Relaxed crystal structures

Li2SrNb2O7 (Cmcm), relaxed in HSE06:
{"group": "Cmcm", "cell": {"a": 18.055, "b": 5.576, "c": 5.565}, "sites": [["Li", "8e", 0.2383, 0, 0], ["Sr", "4c", 0, 0.245, 0.25], ["Nb", "8g", 0.1154, 0.7458, 0.25], ["O", "4c", 0, 0.794, 0.25], ["O", "8e", 0.1161, 0, 0], ["O", "8e", 0.4049, 0, 0], ["O", "8g", 0.2172, 0.7172, 0.25]]}

Nb2O5 (Pbam), relaxed in HSE06:
{"group": "Pbam", "cell": {"a": 6.199, "b": 7.339, "c": 3.755}, "sites": [["Nb", "4g", 0.2238, 0.1155, 0], ["O", "4h", 0.2004, 0.1573, 0.5], ["O", "4g", 0.8895, 0.1393, 0], ["O", "2c", 0, 0.5, 0]]}

Nb2O5 (P2/m), relaxed in HSE06:
{"group": "P2/m", "cell": {"a": 9.43, "b": 3.776, "c": 9.65, "beta": 98.97}, "sites": [["Nb", "2m", 0.0307, 0, 0.173], ["Nb", "2m", 0.1688, 0, 0.5731], ["Nb", "2m", 0.3307, 0, 0.9681], ["Nb", "2m", 0.4303, 0, 0.3331], ["O", "2m", 0.0341, 0, 0.3829], ["O", "2m", 0.123, 0, 0.9979], ["O", "2m", 0.2149, 0, 0.7726], ["O", "2m", 0.2464, 0, 0.2388], ["O", "2m", 0.3684, 0, 0.5179], ["O", "2m", 0.503, 0, 0.131], ["O", "2n", 0.0083, 0.5, 0.1804], ["O", "2n", 0.1788, 0.5, 0.5515], ["O", "2n", 0.3254, 0.5, 0.9985], ["O", "2n", 0.4668, 0.5, 0.3257]]}

LiNb3O8 (P-62m), relaxed in HSE06:
{"group": "P-62m", "cell": {"a": 6.258, "c": 3.864}, "sites": [["Li", "1b", 0, 0, 0.5], ["Nb", "3f", 0.3724, 0, 0], ["O", "3g", 0.3543, 0, 0.5], ["O", "3f", 0.7503, 0, 0], ["O", "2c", "1/3", "2/3", 0]]}

LiNb3O8 (P31m), relaxed in HSE06:
{"group": "P31m", "cell": {"a": 6.226, "c": 3.967}, "sites": [["Li", "1a", 0, 0, 0.6], ["Nb", "3c", 0.3733, 0, 0.0574], ["O", "3c", 0.3566, 0, 0.5077], ["O", "3c", 0.7499, 0, 1.0108], ["O", "2b", "1/3", "2/3", 0.9923]]}

Nb2O5 (P2), relaxed in HSE06:
{"group": "P2", "cell": {"a": 9.35, "b": 3.898, "c": 9.568, "beta": 98.93}, "sites": [["Nb", "2e", 0.0267, 0.032, 0.176], ["Nb", "2e", 0.1715, 0.0382, 0.5711], ["Nb", "2e", 0.326, 0.03, 0.9771], ["Nb", "2e", 0.4363, 0.0313, 0.328], ["O", "2e", 0.0402, 0.9887, 0.3853], ["O", "2e", 0.1219, 0.9787, 0.9988], ["O", "2e", 0.2028, 1.0011, 0.7761], ["O", "2e", 0.2513, 1.0026, 0.233], ["O", "2e", 0.3672, 0.9897, 0.5203], ["O", "2e", 0.5064, 0.9887, 0.1329], ["O", "2e", 0.0225, 0.4859, 0.1774], ["O", "2e", 0.1755, 0.4933, 0.5636], ["O", "2e", 0.3272, 0.483, 0.9939], ["O", "2e", 0.4623, 0.4878, 0.3292]]}
